Relaxed structures from a DFT study of interstitial H near the interface of amorphous Al2O3 on amorphous SiO2

They can include metastable forms and reference structures, such as a clean host or a free molecule. Learned potentials proposed many of the starting structures, and made any amorphous part.

A periodic cell (Al52HO148Si35, net moment 1 μB), relaxed in r2SCAN:
236
Lattice="11 0 0 0 11 0 0 0 24.3453" pbc="T T T"
Al 2.369 8.432 0.04
Al 5.377 1.019 0.133
Al 2.51 2.865 0.083
O 2.864 6.38 0.205
Si 7.108 7.45 0.248
O 4.168 8.754 0.323
O 1.012 1.966 0.367
Si 8.864 5.178 0.421
O 4.13 2.206 0.514
Al 5.955 4.853 0.596
O 2.339 10.323 0.585
Al 0.818 0.23 0.74
Al 10.492 2.826 0.837
O 7.608 4.373 1.133
O 9.442 1.527 1.176
O 6.045 6.58 1.177
Al 9.833 7.769 1.238
O 8.079 8.338 1.246
Al 3.797 10.048 1.594
O 5.127 0.196 1.726
O 2.608 3.678 1.735
O 9.505 6.055 1.662
O 1.859 8.032 1.697
Al 2.364 6.348 1.935
O 5.4 4.163 2.099
Al 4.152 2.98 2.181
O 10.885 3.549 2.401
O 0.581 10.874 2.496
Al 8.488 1.284 2.562
O 10.502 8.537 2.606
Al 7.396 9.111 2.836
O 7.477 10.854 2.784
O 1.165 5.545 2.92
Al 5.415 6.796 2.924
Al 1.236 9.212 2.878
Al 7.106 4.133 3.002
Al 10.299 5.155 2.992
O 5.786 8.482 2.964
O 7.059 2.292 3.076
Al 1.502 3.689 3.161
O 3.666 6.458 3.186
O 3.045 9.902 3.173
Al 5.905 0.878 3.253
O 4.399 2.004 3.624
O 8.735 4.398 3.69
Al 0.294 0.89 3.912
O 1.634 2.006 3.887
O 6.355 5.638 3.935
O 9.572 1.373 3.968
O 8.372 8.393 4.088
O 10.16 6.271 4.333
Al 10.183 8.001 4.336
O 2.748 4.081 4.408
O 0.966 8.559 4.514
Al 3.848 10.294 4.681
O 5.531 10.847 4.676
Al 3.017 5.762 4.777
Al 3.134 2.349 4.979
Al 9.116 5.196 5.35
Al 9.39 2.379 5.417
O 10.855 3.321 5.417
O 0.226 10.908 5.446
O 2.976 0.543 5.596
O 3.546 8.808 5.612
O 4.393 5.713 5.819
Al 6.209 5.951 5.765
Al 7.871 8.225 5.8
O 7.992 6.4 6.017
Al 1.859 8.333 5.969
O 8.357 3.657 6.063
O 1.979 6.592 6.123
O 7.957 10.049 6.106
Al 6.486 0.043 6.221
O 6.089 7.739 6.163
O 9.825 8.357 6.183
Al 9.678 10.432 6.439
Al 1.575 0.159 6.578
O 6.537 1.682 6.605
O 9.474 1.238 6.745
O 3.51 2.973 6.675
O 10.283 5.484 6.733
Al 4.71 8.531 6.893
Al 10.971 3.933 7.028
O 6.088 4.609 7.03
Al 7.096 3.178 7.16
Al 4.325 4.557 7.266
O 1.669 9.521 7.344
O 5.58 10.006 7.256
Al 9.797 6.919 7.613
O 1.252 1.462 7.698
O 1.54 4.243 7.681
Al 1.828 5.956 7.846
Al 2.506 2.812 8.242
O 10.111 10.482 8.183
Al 10.493 1.317 8.333
O 3.534 5.886 8.336
O 10.118 3.116 8.378
O 0.447 6.982 8.455
O 8.738 8.126 8.516
O 3.975 8.756 8.524
O 8.699 5.703 8.758
O 7.348 3.301 8.963
O 4.24 3.619 8.969
Al 2.405 9.391 9.009
Al 5.693 9.62 8.997
Al 8.918 9.718 9.225
Al 8.97 4.053 9.346
O 7.307 10.405 9.315
Al 7.723 7.005 9.414
O 6.201 7.931 9.632
O 5.038 0.131 9.708
Al 5.815 3.656 9.835
O 1.908 2.738 9.93
O 2.407 10.866 9.96
Al 3.701 5.346 10.129
O 10.816 1.039 10.175
O 1.737 5.465 10.163
Al 0.66 6.891 10.235
O 1.876 8.221 10.309
O 5.601 5.298 10.398
Al 6.653 0.657 10.509
Al 1.565 1.249 10.805
O 9.499 9.876 10.838
O 8.277 1.239 10.923
O 9.773 4.163 10.894
O 5.897 2.411 11.107
O 7.762 6.754 11.148
O 3.986 6.878 11.126
Al 4.008 10.835 11.097
Si 9.633 0.424 11.205
Al 5.842 6.978 11.234
O 10.303 7.263 11.184
Al 1.494 3.968 11.266
Si 2.913 7.993 11.624
O 3.303 4.159 11.675
O 3.669 9.336 11.879
O 5.802 10.914 11.935
O 3.081 1.006 12.04
O 0.925 2.376 12.186
O 7.577 3.988 12.233
Si 9.04 7.085 12.152
Si 9.159 4.298 12.389
Si 6.421 2.965 12.6
O 0.89 4.964 12.602
O 10.168 0.63 12.718
O 1.982 7.387 12.778
O 6 7.762 12.808
O 9.246 5.76 13.052
O 8.57 8.258 13.157
Si 10.771 2.02 13.31
O 5.294 3.87 13.33
Si 3.688 4.029 13.271
O 9.713 3.205 13.41
Si 6.075 0.244 13.497
O 6.84 1.691 13.511
Si 1.633 5.989 13.568
Si 3.22 1.109 13.676
Si 7.073 8.413 13.815
O 3.091 2.691 13.995
O 3.065 5.315 14.039
O 6.872 10.018 14.135
O 4.628 0.5 14.173
O 2.09 0.193 14.37
O 0.691 6.409 14.79
O 0.159 1.768 14.851
O 7.042 7.726 15.281
Si 1.063 0.632 15.546
O 0.207 10.414 16.127
Si 0 6.519 16.226
O 9.801 5.451 16.455
O 10.388 8.001 16.461
O 1.928 1.288 16.723
Si 6.858 7.818 16.878
O 1.137 6.235 17.327
O 5.408 7.197 17.255
O 7.045 9.398 17.345
Si 10.686 9.375 17.252
O 8.142 1.172 17.59
O 7.829 6.745 17.604
O 1.61 3.672 17.69
Si 8.856 5.517 17.777
O 3.135 8.124 17.835
O 8.201 4.011 17.938
O 9.418 9.96 18.041
Si 1.851 2.137 18.073
Si 7.938 10.579 18.084
Si 1.844 5.158 18.278
O 3.425 5.544 18.277
Si 4.201 6.983 18.274
O 0.747 9.1 18.426
Si 8.015 2.516 18.566
O 3.255 1.993 18.874
Si 2.259 8.952 18.895
O 9.761 6.007 19.039
O 2.911 10.411 18.995
O 0.717 1.469 19.057
O 6.523 2.308 19.2
O 7.273 10.789 19.564
O 1.128 5.173 19.74
Si 3.362 0.692 19.834
O 9.064 2.41 19.826
O 4.674 7.215 19.825
Si 6.355 1.001 20.164
O 4.848 0.485 20.314
Si 10.687 5.666 20.327
O 2.337 8.173 20.316
Si 0.728 1.232 20.677
Si 3.646 7.544 21.046
O 2.288 0.894 21.064
O 9.74 4.63 21.133
O 10.734 0.104 21.231
Si 9.675 3.045 21.203
O 0.227 2.588 21.38
O 0.032 6.755 21.437
O 6.71 1.454 21.643
O 3.335 6.239 21.93
O 4.322 8.661 22.001
O 9.912 8.886 22.121
O 8.835 2.584 22.498
Si 10.005 10.432 22.534
Si 0.035 7.83 22.627
O 8.514 0.001 22.789
H 2.748 1.566 22.816
Si 7.762 1.425 22.852
O 1.532 8.373 22.9
O 2.458 4.109 23.26
Si 3.4 5.399 23.309
Si 5.044 9.189 23.318
O 5.13 10.764 23.338
O 6.45 8.396 23.504
O 4.936 4.947 23.597
O 7.996 6.272 23.881
O 10.809 10.526 23.911
O 10.54 7.358 24.093
O 6.918 1.725 24.193
O 9.971 4.2 24.228

A periodic cell (Al52HO148Si35, charge +1), relaxed in r2SCAN:
236
Lattice="11 0 0 0 11 0 0 0 24.3453" pbc="T T T"
Al 2.525 2.944 0.143
Al 2.375 8.311 0.094
Al 5.364 1.019 0.158
O 2.815 6.384 0.174
Si 7.093 7.415 0.27
O 1.077 1.994 0.374
Si 8.846 5.118 0.4
O 4.125 8.766 0.371
O 4.099 2.203 0.52
Al 5.948 4.83 0.6
O 2.22 10.306 0.663
Al 10.543 2.803 0.845
Al 0.72 0.317 0.86
O 7.601 4.325 1.12
O 9.704 1.308 1.183
O 6.03 6.545 1.191
Al 9.813 7.698 1.276
O 8.078 8.278 1.271
O 9.534 5.978 1.626
Al 3.73 10.088 1.602
O 5.103 0.196 1.74
O 1.852 7.954 1.738
O 2.633 3.751 1.768
Al 2.367 6.268 1.968
O 5.417 4.123 2.1
Al 4.152 2.972 2.219
O 10.887 3.509 2.404
Al 8.568 1.196 2.533
O 10.508 8.504 2.6
O 0.556 10.834 2.569
O 7.505 10.806 2.727
Al 7.396 9.067 2.863
Al 1.25 9.174 2.898
O 7.127 2.238 3
Al 7.119 4.089 3.008
Al 10.292 5.116 3.005
O 1.143 5.503 2.95
Al 5.419 6.754 2.958
O 5.797 8.433 2.994
Al 5.942 0.854 3.247
Al 1.496 3.668 3.216
O 3.671 6.4 3.2
O 3.042 9.877 3.193
O 4.445 2 3.645
O 8.744 4.36 3.687
O 1.679 1.971 3.862
O 6.371 5.59 3.944
Al 0.323 0.873 3.978
O 9.595 1.347 3.968
O 8.387 8.379 4.107
O 10.135 6.256 4.316
O 2.755 4.054 4.438
Al 10.191 7.984 4.356
O 0.972 8.522 4.529
Al 3.876 10.258 4.695
O 5.564 10.816 4.659
Al 3.028 5.735 4.823
Al 3.173 2.322 5.005
Al 9.403 2.356 5.423
O 10.891 3.278 5.397
Al 9.117 5.184 5.359
O 0.258 10.883 5.48
O 3.003 0.518 5.6
O 3.559 8.777 5.623
O 4.419 5.686 5.829
Al 6.227 5.93 5.783
Al 7.887 8.209 5.828
O 8.002 6.383 6.025
Al 1.869 8.304 5.992
O 8.382 3.641 6.062
O 7.978 10.033 6.115
Al 6.507 0.023 6.221
O 1.998 6.564 6.151
O 6.103 7.72 6.174
O 9.843 8.336 6.191
Al 9.7 10.41 6.462
Al 1.613 0.132 6.608
O 6.57 1.673 6.554
O 9.497 1.219 6.747
O 3.548 2.943 6.687
O 10.305 5.461 6.717
Al 4.724 8.509 6.912
Al 0.006 3.913 7.013
O 6.115 4.587 7.039
Al 7.12 3.155 7.162
Al 4.353 4.534 7.285
O 5.588 9.997 7.251
O 1.693 9.496 7.362
Al 9.82 6.889 7.627
O 1.281 1.447 7.705
O 1.575 4.218 7.669
Al 1.856 5.926 7.901
O 10.133 10.468 8.198
Al 10.52 1.303 8.345
Al 2.536 2.791 8.257
O 3.576 5.872 8.342
O 10.146 3.103 8.365
O 0.462 6.963 8.459
O 8.755 8.112 8.509
O 3.997 8.751 8.539
O 8.721 5.686 8.751
O 7.375 3.277 8.96
O 4.266 3.599 8.975
Al 2.429 9.384 9.03
Al 5.711 9.618 9.001
Al 8.934 9.701 9.235
Al 8.998 4.036 9.343
O 7.326 10.4 9.31
Al 7.739 6.99 9.407
O 6.222 7.924 9.62
O 5.059 0.131 9.71
Al 5.844 3.648 9.837
O 1.928 2.727 9.938
O 2.429 10.866 9.968
Al 3.734 5.338 10.139
O 1.761 5.457 10.126
O 10.838 1.032 10.183
Al 0.68 6.884 10.241
O 1.897 8.21 10.315
O 5.628 5.293 10.39
Al 6.674 0.656 10.51
Al 1.584 1.242 10.824
O 9.513 9.869 10.846
O 8.298 1.237 10.92
O 9.803 4.155 10.888
O 5.915 2.411 11.111
O 7.781 6.747 11.141
O 4.007 6.869 11.133
Al 4.034 10.84 11.107
Si 9.651 0.417 11.209
Al 5.864 6.979 11.226
O 10.318 7.262 11.174
Al 1.509 3.964 11.259
Si 2.939 7.99 11.629
O 3.317 4.165 11.675
O 3.7 9.332 11.871
O 5.821 10.924 11.939
O 3.092 0.992 12.063
Si 9.058 7.083 12.144
O 0.944 2.379 12.197
O 7.599 3.991 12.215
Si 9.181 4.298 12.382
Si 6.44 2.978 12.599
O 0.901 4.989 12.569
O 10.187 0.627 12.721
O 2.002 7.399 12.786
O 6.023 7.784 12.786
O 9.264 5.759 13.046
O 8.597 8.263 13.141
Si 10.783 2.019 13.313
O 5.314 3.892 13.322
Si 3.706 4.041 13.273
O 9.731 3.208 13.409
Si 6.105 0.258 13.498
O 6.863 1.708 13.513
Si 1.636 5.998 13.557
Si 3.252 1.118 13.696
Si 7.099 8.431 13.788
O 3.122 2.702 14.001
O 3.06 5.317 14.04
O 6.912 10.032 14.125
O 4.663 0.508 14.184
O 2.138 0.221 14.436
O 0.665 6.414 14.764
O 0.158 1.763 14.857
O 7.061 7.73 15.25
Si 1.083 0.665 15.581
Si 10.969 6.568 16.19
O 0.279 10.416 16.169
O 10.322 8.041 16.413
O 9.797 5.476 16.466
O 1.878 1.369 16.779
Si 6.873 7.879 16.834
O 5.403 7.334 17.238
Si 10.674 9.38 17.244
O 1.127 6.369 17.295
O 7.075 9.464 17.266
O 8.109 1.24 17.592
O 1.722 3.827 17.602
O 7.809 6.795 17.595
Si 8.827 5.562 17.766
O 3.186 8.348 17.916
O 8.143 4.069 17.954
O 9.429 10.037 18.021
Si 7.94 10.631 18.035
Si 1.881 2.307 18.064
Si 1.872 5.304 18.223
O 3.433 5.729 18.26
Si 4.221 7.154 18.28
O 0.677 9 18.447
Si 7.968 2.57 18.575
O 3.278 2.084 18.86
O 9.733 6.056 19.033
Si 2.181 9.038 18.962
O 0.709 1.853 19.123
O 2.602 10.57 19.142
O 6.502 2.319 19.265
O 7.256 10.782 19.518
O 1.151 5.277 19.693
O 9.035 2.49 19.825
O 4.705 7.311 19.844
Si 3.292 0.818 19.87
Si 6.305 0.951 20.133
O 4.787 0.44 20.224
Si 10.71 5.75 20.279
O 2.329 8.219 20.364
Si 0.729 1.395 20.68
O 10.861 0.041 20.954
Si 3.652 7.575 21.046
O 2.288 1.181 21.125
O 9.845 4.7 21.14
Si 9.548 3.148 21.22
O 0.022 6.873 21.39
O 10.969 2.463 21.625
O 6.638 1.234 21.665
O 3.308 6.256 21.914
O 4.28 8.65 22.076
O 9.864 8.998 22.151
Si 10.078 10.57 22.28
O 8.45 2.918 22.386
Si 10.953 7.875 22.621
O 8.791 0.35 22.773
Si 7.699 1.554 22.806
O 1.418 8.529 22.996
O 2.466 4.096 23.239
Si 3.394 5.399 23.277
H 0.878 9.997 23.349
Si 5.018 9.188 23.373
O 5.081 10.761 23.383
O 4.92 4.956 23.605
O 6.43 8.4 23.558
O 0.157 10.672 23.584
O 7.974 6.234 23.884
O 10.458 7.386 24.069
O 6.924 1.703 24.206
O 9.936 4.107 24.209

A periodic cell (Al52HO148Si35, net moment 1 μB), relaxed in r2SCAN:
236
Lattice="11 0 0 0 11 0 0 0 24.3453" pbc="T T T"
Al 2.336 8.518 0.026
Al 5.281 1.192 0.059
O 0.879 1.949 0.219
O 2.903 6.457 0.244
Si 7.075 7.434 0.251
O 4.13 8.87 0.323
Si 8.817 5.185 0.449
O 2.24 10.384 0.566
Al 5.897 4.824 0.666
Al 0.691 0.248 0.755
Al 10.419 2.814 0.806
O 9.399 1.504 1.185
O 7.567 4.389 1.19
O 6.008 6.579 1.177
Al 9.815 7.787 1.224
O 8.052 8.334 1.237
O 2.729 3.312 1.647
Al 3.706 10.165 1.563
O 4.969 0.381 1.688
O 9.499 6.062 1.667
O 1.84 8.114 1.693
Al 2.388 6.472 1.95
Al 4.325 2.949 2.262
O 5.356 4.335 2.263
O 10.921 3.488 2.369
O 0.532 10.925 2.522
Al 8.451 1.285 2.578
O 10.491 8.551 2.597
O 1.221 5.463 2.737
O 7.406 10.863 2.741
Al 7.383 9.108 2.836
Al 10.355 5.128 2.946
Al 5.43 6.775 2.948
Al 1.206 9.272 2.886
Al 1.585 3.621 3.045
O 5.792 8.464 2.989
O 7.045 2.322 3.094
Al 7.133 4.172 3.055
Al 5.88 0.895 3.248
O 3.66 6.515 3.225
O 3.017 9.964 3.167
O 4.451 2.029 3.749
O 8.79 4.394 3.681
Al 0.27 0.94 3.949
O 1.651 2.002 3.907
O 9.526 1.359 3.992
O 6.433 5.687 3.994
O 8.38 8.387 4.08
O 2.775 4.087 4.329
O 10.248 6.249 4.302
Al 10.192 7.989 4.322
O 0.972 8.568 4.505
Al 3.844 10.306 4.678
O 5.536 10.831 4.663
Al 3.062 5.747 4.785
Al 3.133 2.358 4.999
Al 9.162 5.192 5.328
Al 9.359 2.35 5.455
O 10.856 3.231 5.457
O 0.221 10.921 5.461
O 2.983 0.542 5.621
O 3.562 8.805 5.596
O 4.429 5.69 5.826
Al 6.251 5.953 5.809
Al 7.893 8.229 5.801
O 8.056 6.407 6.043
Al 1.876 8.326 5.953
O 8.35 3.668 6.052
O 2.002 6.58 6.104
O 7.962 10.047 6.098
Al 6.49 0.045 6.208
O 6.122 7.729 6.202
O 9.839 8.355 6.169
Al 9.685 10.416 6.449
Al 1.577 0.153 6.589
O 6.55 1.687 6.59
O 3.498 2.997 6.677
O 10.318 5.455 6.715
O 9.444 1.215 6.784
Al 4.726 8.54 6.882
Al 10.974 3.894 7.043
O 6.111 4.62 7.078
Al 7.107 3.177 7.172
Al 4.34 4.553 7.285
O 1.682 9.505 7.336
O 5.588 10.015 7.253
Al 9.785 6.882 7.594
O 1.254 1.451 7.715
O 1.533 4.229 7.701
Al 1.823 5.943 7.824
O 10.131 10.454 8.191
Al 2.507 2.807 8.258
O 3.525 5.869 8.338
Al 10.494 1.294 8.351
O 10.116 3.093 8.394
O 0.445 6.958 8.444
O 8.747 8.105 8.508
O 3.99 8.748 8.514
O 8.71 5.679 8.757
O 7.357 3.279 8.976
O 4.245 3.601 8.974
Al 2.419 9.38 9.003
Al 5.707 9.608 8.993
Al 8.932 9.694 9.229
O 7.322 10.388 9.316
Al 8.976 4.034 9.364
Al 7.734 6.987 9.412
O 6.214 7.917 9.629
O 5.051 0.114 9.713
Al 5.82 3.64 9.843
O 1.913 2.723 9.946
O 2.42 10.854 9.961
Al 3.697 5.332 10.136
O 10.823 1.016 10.19
O 1.739 5.451 10.187
Al 0.664 6.876 10.224
O 1.882 8.207 10.296
O 5.603 5.283 10.398
Al 6.664 0.639 10.514
Al 1.573 1.231 10.816
O 9.505 9.853 10.846
O 8.286 1.219 10.934
O 9.792 4.147 10.905
O 5.905 2.395 11.113
O 7.771 6.732 11.146
O 3.992 6.867 11.119
Al 4.018 10.821 11.102
Si 9.64 0.4 11.218
Al 5.848 6.964 11.227
O 10.309 7.243 11.182
Al 1.497 3.951 11.282
Si 2.916 7.978 11.615
O 3.314 4.143 11.681
O 3.673 9.32 11.877
O 5.808 10.9 11.94
O 3.085 0.982 12.055
O 0.931 2.352 12.2
O 7.592 3.969 12.23
Si 9.048 7.065 12.153
Si 9.173 4.28 12.399
Si 6.435 2.95 12.603
O 0.902 4.934 12.63
O 10.174 0.607 12.732
O 1.985 7.368 12.765
O 6.005 7.752 12.798
O 9.257 5.743 13.057
O 8.574 8.236 13.158
Si 10.777 1.997 13.324
O 5.31 3.858 13.333
Si 3.705 4.018 13.275
O 9.719 3.183 13.421
Si 6.088 0.231 13.501
O 6.854 1.677 13.514
Si 1.652 5.976 13.571
Si 3.233 1.098 13.689
Si 7.075 8.397 13.81
O 3.107 2.682 14.001
O 3.09 5.311 14.039
O 6.885 10.003 14.133
O 4.644 0.49 14.181
O 2.113 0.19 14.408
O 0.724 6.41 14.797
O 0.163 1.747 14.865
O 7.023 7.708 15.275
Si 1.073 0.624 15.575
O 0.229 10.393 16.148
Si 0.032 6.505 16.232
O 9.837 5.43 16.445
O 10.406 7.981 16.469
O 1.91 1.286 16.767
Si 6.869 7.806 16.874
O 1.171 6.222 17.333
O 5.425 7.199 17.292
Si 10.704 9.35 17.266
O 7.072 9.387 17.332
O 8.187 1.153 17.576
O 7.847 6.723 17.573
O 1.639 3.666 17.748
Si 8.878 5.502 17.757
O 8.231 3.994 17.918
O 3.168 8.156 17.879
Si 1.868 2.127 18.123
O 9.438 9.935 18.057
Si 7.963 10.565 18.076
Si 1.866 5.164 18.313
O 3.443 5.568 18.336
Si 4.224 7.005 18.322
O 0.751 9.061 18.447
Si 8.044 2.501 18.545
O 3.287 1.976 18.896
Si 2.255 8.939 18.943
O 9.775 6.008 19.018
O 0.767 1.448 19.14
O 6.537 2.288 19.142
O 2.857 10.411 19.106
O 7.291 10.783 19.551
O 9.083 2.401 19.817
O 1.132 5.189 19.765
Si 3.377 0.699 19.886
O 4.704 7.253 19.87
Si 6.373 1.001 20.133
O 4.875 0.462 20.317
Si 10.678 5.676 20.323
O 2.334 8.129 20.344
Si 0.787 1.262 20.769
O 9.719 4.638 21.113
Si 3.668 7.574 21.088
O 2.365 0.978 21.163
Si 9.685 3.052 21.192
O 10.819 0.145 21.389
O 0.25 2.643 21.39
O 0.002 6.772 21.427
O 6.725 1.515 21.589
O 3.408 6.27 21.991
O 4.278 8.751 22.023
O 9.878 8.904 22.096
O 8.864 2.575 22.489
Si 10.997 7.845 22.617
Si 9.96 10.428 22.588
O 8.474 0.027 22.784
Si 7.734 1.464 22.831
H 3.426 1.305 22.879
O 1.492 8.394 22.897
O 2.282 4.241 23.314
Si 5.066 9.233 23.332
Si 3.354 5.428 23.367
O 5.333 10.774 23.377
O 6.4 8.322 23.479
O 3.662 1.767 23.707
O 4.829 4.821 23.698
O 7.962 6.256 23.89
O 10.668 10.41 24.027
O 6.868 1.85 24.133
O 10.499 7.354 24.075
O 9.902 4.199 24.237
Al 2.368 2.855 24.3

A periodic cell (Al52HO148Si35, charge -1), relaxed in r2SCAN:
236
Lattice="11 0 0 0 11 0 0 0 24.3453" pbc="T T T"
Al 2.474 8.166 0.124
O 2.931 6.259 0.203
Si 7.147 7.382 0.22
O 1.262 1.96 0.447
Si 8.933 5.08 0.419
O 4.253 8.611 0.382
Al 6.02 4.787 0.626
Al 0.982 0.189 0.725
O 2.346 10.064 0.712
O 4.286 2.385 0.755
Al 10.688 2.807 0.836
O 9.543 1.563 1.149
O 7.677 4.28 1.144
O 6.126 6.519 1.189
Al 9.837 7.69 1.247
O 8.101 8.272 1.246
O 5.02 0.147 1.711
O 9.593 5.961 1.658
Al 3.873 9.833 1.672
O 1.882 7.759 1.762
O 2.691 4.079 1.917
Al 2.441 6.007 1.981
O 5.485 4.287 2.219
Al 4.152 3.179 2.298
O 10.994 3.6 2.383
Al 8.511 1.27 2.48
O 0.621 10.826 2.465
O 10.508 8.524 2.566
O 7.462 10.852 2.679
Al 1.287 9.107 2.8
Al 7.371 9.109 2.779
Al 5.46 6.724 2.922
O 5.767 8.449 2.924
Al 7.165 4.111 3.032
O 7.091 2.275 3.058
Al 10.359 5.145 3.07
Al 5.87 0.895 3.157
O 3.733 6.385 3.227
O 3.049 9.787 3.217
Al 1.531 3.697 3.299
O 1.207 5.562 3.271
O 4.437 2.076 3.663
O 8.804 4.299 3.74
Al 0.327 0.852 3.861
O 9.603 1.363 3.904
O 1.674 1.977 3.884
O 6.474 5.67 4.016
O 8.345 8.466 4.079
O 10.005 6.338 4.304
Al 10.159 8.059 4.305
O 0.935 8.569 4.492
O 2.775 4.035 4.566
O 5.526 10.864 4.626
Al 3.851 10.274 4.682
Al 2.956 5.765 4.772
Al 3.188 2.323 5.022
Al 9.389 2.457 5.294
O 10.886 3.363 5.356
Al 9.057 5.252 5.361
O 0.234 10.918 5.429
O 2.998 0.53 5.614
O 3.514 8.812 5.635
O 4.362 5.744 5.841
Al 6.185 5.989 5.803
Al 7.856 8.282 5.792
Al 1.818 8.35 5.948
O 8.358 3.692 6.082
O 7.998 6.467 6.128
O 1.944 6.617 6.134
O 7.928 10.101 6.108
Al 6.445 0.077 6.187
O 6.072 7.779 6.154
O 9.805 8.415 6.162
Al 9.658 10.497 6.382
Al 1.569 0.168 6.567
O 6.503 1.706 6.622
O 9.484 1.311 6.654
O 3.54 2.936 6.748
O 10.283 5.507 6.699
Al 4.683 8.539 6.893
Al 10.961 3.949 6.98
O 6.07 4.633 7.058
Al 7.086 3.197 7.157
O 5.537 10.037 7.233
Al 4.297 4.576 7.27
O 1.636 9.531 7.347
Al 9.743 6.937 7.563
O 1.236 1.473 7.688
O 1.523 4.252 7.669
Al 1.79 5.974 7.822
O 10.05 10.546 8.138
Al 2.479 2.821 8.247
Al 10.464 1.355 8.277
O 3.489 5.908 8.345
O 10.111 3.147 8.352
O 0.402 6.983 8.448
O 8.712 8.15 8.495
O 3.958 8.777 8.534
O 8.695 5.723 8.764
O 7.342 3.319 8.966
O 4.212 3.674 9.017
Al 2.374 9.393 9.001
Al 5.655 9.646 8.975
Al 8.875 9.752 9.168
Al 8.966 4.073 9.331
O 7.264 10.43 9.294
Al 7.712 7.03 9.403
O 6.184 7.95 9.618
O 4.996 0.145 9.709
Al 5.809 3.684 9.835
O 1.885 2.743 9.938
O 2.368 10.862 9.968
O 10.78 1.06 10.144
Al 3.676 5.338 10.118
O 1.697 5.464 10.191
Al 0.624 6.891 10.216
O 1.845 8.219 10.303
O 5.593 5.318 10.41
Al 6.613 0.67 10.497
Al 1.523 1.25 10.792
O 9.468 9.883 10.782
O 8.239 1.245 10.909
O 9.755 4.163 10.892
O 5.873 2.424 11.101
O 7.747 6.773 11.139
O 3.957 6.88 11.116
Al 3.968 10.832 11.096
Si 9.599 0.428 11.16
Al 5.815 6.994 11.209
O 10.294 7.269 11.204
Al 1.469 3.97 11.279
Si 2.88 7.987 11.617
O 3.28 4.16 11.688
O 3.63 9.334 11.883
O 5.772 10.917 11.929
O 3.053 1.005 12.048
Si 9.019 7.087 12.15
O 0.891 2.358 12.19
O 7.554 3.991 12.234
Si 9.138 4.295 12.384
Si 6.4 2.966 12.595
O 0.872 4.939 12.641
O 10.127 0.61 12.679
O 1.959 7.377 12.781
O 5.97 7.777 12.783
O 9.221 5.757 13.05
O 8.544 8.255 13.16
Si 10.723 1.99 13.294
O 5.274 3.861 13.339
Si 3.669 4.032 13.278
O 9.684 3.192 13.402
Si 6.053 0.245 13.488
O 6.823 1.689 13.501
Si 1.619 5.984 13.581
Si 3.199 1.116 13.679
Si 7.039 8.411 13.799
O 3.065 2.697 14.002
O 3.058 5.321 14.05
O 6.844 10.015 14.129
O 4.611 0.51 14.173
O 2.082 0.204 14.4
O 0.065 1.69 14.837
O 0.688 6.402 14.816
O 6.977 7.697 15.252
Si 1.037 0.633 15.563
O 0.289 10.373 16.201
Si 10.998 6.531 16.251
O 10.333 8 16.447
O 9.843 5.418 16.509
O 1.845 1.405 16.701
Si 6.851 7.811 16.853
O 5.404 7.251 17.312
Si 10.685 9.336 17.286
O 7.086 9.396 17.265
O 1.15 6.355 17.363
O 8.117 1.181 17.598
O 1.708 3.831 17.587
O 7.821 6.718 17.551
Si 8.845 5.501 17.796
O 3.174 8.257 17.922
Si 1.841 2.3 18.018
O 8.169 4.001 17.968
O 9.428 9.987 18.038
Si 7.937 10.573 18.047
Si 1.858 5.269 18.305
O 3.422 5.688 18.41
Si 4.226 7.113 18.382
O 0.682 8.952 18.485
Si 7.981 2.504 18.602
O 3.263 2.076 18.77
O 2.631 10.548 18.948
Si 2.203 9.002 18.967
O 0.683 1.791 19.059
O 9.712 6.021 19.068
O 6.501 2.263 19.257
O 7.221 10.719 19.501
Si 3.279 0.779 19.732
O 1.076 5.152 19.728
O 9.024 2.403 19.857
O 4.736 7.383 19.906
O 4.756 0.409 20.148
Si 6.287 0.895 20.128
Si 10.652 5.667 20.349
O 2.396 8.291 20.407
Si 0.684 1.352 20.636
O 10.802 0.065 21
O 2.268 1.086 20.988
O 9.698 4.634 21.147
Si 3.725 7.69 21.166
Si 9.528 3.06 21.272
O 0.033 6.753 21.442
O 0.041 2.517 21.551
O 6.577 1.146 21.661
O 3.474 6.31 21.973
O 4.357 8.844 22.106
O 10.051 8.944 22.118
Si 10.159 10.512 22.415
H 3.272 0.719 22.488
O 8.491 2.701 22.451
Si 0.095 7.824 22.65
O 8.684 0.103 22.703
Si 7.666 1.345 22.838
O 1.611 8.248 22.977
O 2.643 4.011 23.17
O 3.615 1.181 23.259
Si 3.524 5.346 23.289
O 6.489 8.322 23.479
Si 5.16 9.346 23.458
O 5.065 4.917 23.581
O 0.065 10.757 23.696
O 8.061 6.187 23.895
Al 2.813 2.575 24.104
O 10.512 7.362 24.078
O 6.77 1.472 24.156
O 10.047 4.121 24.189
Al 5.116 0.868 24.341
